Relaxed point defects in Sr2Cu2ZnO2S2 (I4/mmm)

Each is one defect in a periodic cell, named by the atoms that it adds and removes. Nearby atoms may have rearranged, and its site needn't be the most stable one. Unless it was free, the lattice is the bulk crystal's, which may come from another functional.

One O vacancy (Cu18O17S18Sr18Zn9), relaxed in r2SCAN:
80
Lattice="11.971 0 0 0 11.971 0 5.9855 5.9855 8.8862" pbc="T T T"
O 2.002 0.081 0.012
O 9.97 0.081 0
Zn 0.001 0.206 0.002
O 7.938 1.995 0.011
O 2.001 3.91 -0.001
Zn 4.001 3.993 0
O 5.986 4.018 -0.001
Zn 7.97 3.993 -0.001
O 0 5.908 0.001
O 8.011 5.985 0.002
Zn 0 7.98 0
O 5.986 7.981 0
Zn 7.998 7.981 0.002
O 10.005 7.981 0.001
O 8.011 9.977 0.001
O 5.986 11.943 0
Zn 4.002 11.968 0
Zn 7.97 11.968 0.001
Sr 5.982 2.001 1.644
Sr 1.96 5.962 1.625
Sr 5.981 5.998 1.638
Sr 10.006 5.962 1.625
Sr 1.962 10.007 1.625
Sr 5.981 9.972 1.637
Sr 10.004 10.006 1.626
Sr 2.07 1.994 1.687
Sr 9.884 1.995 1.685
S 4.002 3.993 3.088
S 7.984 3.998 3.098
S 11.98 3.979 3.109
S 3.984 7.983 3.075
S 7.997 7.984 3.061
S 11.975 7.983 3.075
S 4.001 11.971 3.094
S 7.981 11.966 3.102
S 11.981 11.99 3.088
Cu 3.97 5.99 4.429
Cu 7.976 6.008 4.424
Cu 11.966 5.978 4.433
Cu 6.001 7.982 4.435
Cu 9.996 7.977 4.419
Cu 13.956 7.976 4.417
Cu 3.983 9.974 4.432
Cu 7.965 9.96 4.431
Cu 11.968 9.997 4.437
Cu 5.99 11.95 4.448
Cu 11.958 13.965 4.449
Cu 5.992 3.997 4.452
Cu 9.982 3.968 4.461
Cu 13.988 3.986 4.455
Cu 9.993 11.986 4.454
Cu 13.975 11.972 4.452
Cu 4.003 13.971 4.468
Cu 7.961 13.97 4.466
S 5.978 5.997 5.776
S 9.975 5.977 5.787
S 13.957 5.983 5.797
S 5.978 9.956 5.796
S 9.977 9.98 5.782
S 13.957 9.976 5.791
S 5.983 13.963 5.81
S 9.96 13.963 5.823
S 13.975 13.963 5.81
Sr 8.073 7.982 7.2
Sr 11.976 7.975 7.241
Sr 15.888 7.982 7.198
Sr 11.977 11.974 7.248
Sr 11.977 15.949 7.248
Sr 7.953 11.94 7.26
Sr 15.996 11.94 7.26
Sr 7.952 15.985 7.26
Sr 15.997 15.984 7.26
O 10.019 7.981 8.874
Zn 5.986 9.769 8.884
O 15.955 9.894 8.873
O 9.947 11.97 8.884
O 7.952 13.966 8.885
Zn 9.96 13.966 8.885
O 5.986 16.038 8.884
O 9.946 15.962 8.884

One O vacancy (Cu18O17S18Sr18Zn9, charge +1, atomic moments summing to 0.5 μB), relaxed in r2SCAN:
80
Lattice="11.971 0 0 0 11.971 0 5.9855 5.9855 8.8862" pbc="T T T"
Zn -0.001 0.011 -0.001
Zn 7.979 0.006 -0.001
O 1.927 0.122 0.005
O 7.969 1.994 0.008
O 1.926 3.865 0.001
Zn 3.989 3.982 0
O 5.984 3.997 0.001
Zn 7.98 3.982 0.001
O 3.944 5.953 0
O 8.024 5.954 0
O 11.969 5.977 0
O 1.994 7.979 0
Zn 3.983 7.979 -0.001
O 5.984 7.979 -0.001
Zn 7.985 7.979 -0.001
O 9.974 7.979 0
Zn 11.97 7.98 0.001
O 3.945 10.005 -0.001
O 8.022 10.004 -0.001
O 11.969 9.983 0
Sr 5.979 1.998 1.644
Sr 1.978 5.988 1.644
Sr 5.978 5.98 1.638
Sr 9.982 5.988 1.645
Sr 1.979 9.978 1.644
Sr 5.978 9.986 1.637
Sr 9.981 9.978 1.645
Sr 2.068 1.992 1.712
Sr 9.888 1.992 1.711
S 3.993 3.987 3.091
S 7.983 3.992 3.096
S 11.974 3.974 3.082
S 3.989 7.979 3.08
S 7.985 7.978 3.074
S 11.972 7.976 3.081
S 3.992 11.967 3.094
S 7.981 11.963 3.099
S 11.975 11.985 3.074
Cu 5.988 4.001 4.449
Cu 3.984 5.977 4.43
Cu 7.96 5.987 4.432
Cu 11.964 5.971 4.437
Cu 5.992 7.981 4.425
Cu 9.994 7.979 4.423
Cu 13.955 7.978 4.421
Cu 3.991 9.976 4.435
Cu 7.955 9.966 4.435
Cu 11.963 9.985 4.441
Cu 5.987 11.957 4.444
Cu 9.993 3.982 4.454
Cu 13.966 3.992 4.454
Cu 9.997 11.974 4.451
Cu 13.961 11.966 4.452
Cu 3.995 13.963 4.465
Cu 7.958 13.962 4.462
Cu 11.957 13.961 4.461
S 5.976 5.998 5.804
S 9.97 5.978 5.789
S 13.959 5.982 5.795
S 5.977 9.957 5.812
S 9.97 9.978 5.788
S 13.959 9.974 5.792
S 5.98 13.963 5.804
S 9.965 13.963 5.813
S 13.962 13.963 5.806
Sr 8.066 7.978 7.173
Sr 11.974 7.974 7.241
Sr 15.886 7.976 7.172
Sr 7.971 11.964 7.241
Sr 11.974 11.956 7.248
Sr 15.974 11.964 7.241
Sr 7.971 15.953 7.24
Sr 11.974 15.963 7.248
Sr 15.974 15.953 7.241
Zn 9.974 5.992 8.884
O 16.026 6.105 8.884
O 9.985 7.979 8.877
O 16.028 9.85 8.879
Zn 5.984 9.963 8.885
O 11.97 17.948 8.885
